Relaxed surfaces of RhAlO3 (R-3)

Miller indices refer to the conventional cell with roughly a = 4.9 Å, c = 13.4 Å. A slab's termination, or an adsorbate's site, needn't be the most stable one. Unless it was free, the lattice is the bulk crystal's, which may come from another functional.

A (0001) slab (6 Al, 18 O and 6 Rh atoms), relaxed in r2SCAN:
30
Lattice="4.9605 0 0 -2.4802 4.2959 0 0 0 27.3836" pbc="T T F"
Al 0 0 7.959
O 3.248 0.065 7.959
O 0.913 1.45 7.959
O 3.28 2.78 7.959
Rh 0 2.864 9.039
Rh 2.48 1.432 9.219
O -0.727 1.494 10.374
O 1.549 2.919 10.374
O -0.823 4.178 10.374
Al 0 0 11.224
Al 0 2.864 11.664
O 0.7 1.336 12.482
O -1.673 3.021 12.482
O 0.973 4.234 12.482
Rh 2.48 1.432 13.515
Rh 0 0 13.869
O 1.78 0.096 14.902
O 3.988 1.494 14.902
O 1.673 2.707 14.902
Al 0 2.864 15.72
Al 2.48 1.432 16.16
O 0.823 1.55 17.01
O -1.549 2.808 17.01
O 0.727 4.234 17.01
Rh 0 0 18.164
Rh 0 2.864 18.344
O -0.768 1.367 19.425
Al 2.48 1.432 19.425
O 1.68 2.948 19.425
O -0.913 4.277 19.425

A (01-12) slab (6 Al, 18 O and 6 Rh atoms), relaxed in r2SCAN:
30
Lattice="4.9605 0 0 0 5.3449 0 0 0 23.9301" pbc="T T F"
O 0.704 3.405 7.226
O 1.649 0.882 7.343
Rh 2.419 4.396 7.619
Al 0.124 1.686 7.775
O 3.996 0.26 8.256
O 3.484 2.715 8.272
Al 2.511 1.313 9.009
Rh 4.956 3.928 9.016
O 0.834 2.101 9.454
O 1.8 4.832 9.459
O 3.203 1.177 10.755
O 4.155 3.972 10.95
Al 2.499 4.73 11.232
Rh 4.958 2.138 11.301
O 0.985 0.447 11.935
O 1.495 3.337 11.995
Rh 2.483 1.646 12.629
Al 4.942 4.399 12.698
O 3.285 5.157 12.98
O 4.238 2.608 13.175
O 1.646 1.684 14.476
O 0.68 4.297 14.471
Al 4.93 2.471 14.921
Rh 2.485 5.201 14.914
O 3.957 1.07 15.658
O 3.445 3.524 15.674
Al 2.356 2.098 16.155
Rh 0.061 4.734 16.311
O 0.831 2.903 16.587
O 1.776 0.379 16.704

A (01-15) slab (10 Al, 30 O and 10 Rh atoms), relaxed in r2SCAN:
50
Lattice="4.9605 0 0 2.4802 8.4634 0 0 0 25.3788" pbc="T T F"
O 7.08 8.316 6.968
O 5.769 2.925 7.429
Al 4.896 1.37 7.719
Rh 4.747 4.646 7.653
O 4.064 6.466 8.157
Al 2.42 7.173 8.236
O 3.274 1.926 8.265
Rh 2.466 3.698 8.427
O 6.47 5.563 8.525
O 0.79 0.483 9.103
O 4.158 4.273 9.441
O 5.99 7.771 9.692
Al 4.948 6.231 9.77
Rh 2.516 1.108 9.881
O 1.661 2.878 10.373
O 3.338 6.707 10.636
Rh 0.033 0.022 10.895
Al 4.981 3.451 10.942
O 4.022 1.864 11.023
O 5.695 5.278 11.233
O 1.777 0.678 11.774
O 3.482 4.119 12.043
Al 2.483 2.515 12.122
Rh 2.462 5.898 12.193
O 6.619 7.707 12.631
O 5.782 3.097 12.747
Rh 4.978 4.906 13.186
O 3.959 6.685 13.336
Al 4.958 8.289 13.257
O 3.184 1.662 13.605
O 1.746 5.526 14.146
O 0.938 0.476 14.356
Al 2.46 7.353 14.437
Rh 4.927 2.319 14.484
O 4.102 4.097 14.743
O 5.78 7.926 15.005
Rh 2.444 1.232 15.498
Al 2.493 4.573 15.609
O 1.45 3.033 15.687
O 3.283 6.531 15.937
O 4.17 1.857 16.276
O 5.931 5.241 16.854
Rh 4.975 7.106 16.951
O 1.687 0.414 17.114
Al 5.021 3.631 17.143
O 3.377 4.338 17.221
Al 5.025 0.97 17.66
Rh 2.694 6.158 17.726
O 6.632 7.88 17.949
O 5.321 2.488 18.411

A (10-17) slab (12 Al, 36 O and 12 Rh atoms), relaxed in r2SCAN:
60
Lattice="4.9605 0 0 -2.4802 10.9928 0 0 0 25.9992" pbc="T T F"
O 1.564 3.942 7.284
O -0.738 5.247 7.69
Rh 0.052 3.422 8.254
Al 0.033 6.655 8.335
O 1.76 6.774 8.338
Rh 2.478 4.908 8.639
O 0.745 1.473 8.733
O -0.791 8.063 8.927
O 3.164 3.152 9.41
O 1.805 9.441 9.499
Al 0.072 0.04 9.64
Al 2.253 1.65 9.704
O 0.969 4.535 10.024
Rh 2.555 7.587 10.022
O -0.72 10.841 10.212
O 3.361 5.695 10.435
Rh 0.091 8.988 10.496
O 3.916 0.992 10.681
Al 2.499 4.033 11.114
O 0.785 7.199 11.103
O 1.743 2.282 11.35
Al 0.031 5.499 11.284
O -1.484 8.472 11.743
Rh 2.472 0.459 12.033
O -0.794 3.803 11.957
Rh -0.033 1.922 12.289
O 0.818 9.607 12.313
O 1.537 4.931 12.44
Al -0.023 7.938 12.924
O 0.676 0.133 12.998
O -0.676 6.184 13.001
Al 2.503 9.372 13.075
O 3.423 1.385 13.559
Rh 0.033 4.395 13.71
O 1.663 7.703 13.686
O 0.794 2.514 14.042
Rh 2.488 5.858 13.966
O -0.996 8.838 14.256
O 3.217 4.035 14.649
Al -0.031 0.818 14.715
Al 2.461 2.283 14.886
O 1.695 10.111 14.896
O 1.044 5.325 15.318
Rh 2.389 8.322 15.504
O 1.6 0.621 15.564
O 3.201 6.469 15.787
O 3.991 1.782 15.975
Rh -0.074 9.722 15.977
Al 2.707 4.667 16.295
Al -0.072 6.277 16.359
O 0.675 7.869 16.5
O 1.796 3.165 16.59
O -1.689 9.246 17.072
O -0.745 4.844 17.266
Rh 2.482 1.409 17.36
Rh -0.052 2.895 17.745
O 0.72 10.536 17.661
Al 2.447 10.655 17.665
O 0.738 1.07 18.309
O 3.396 2.374 18.716
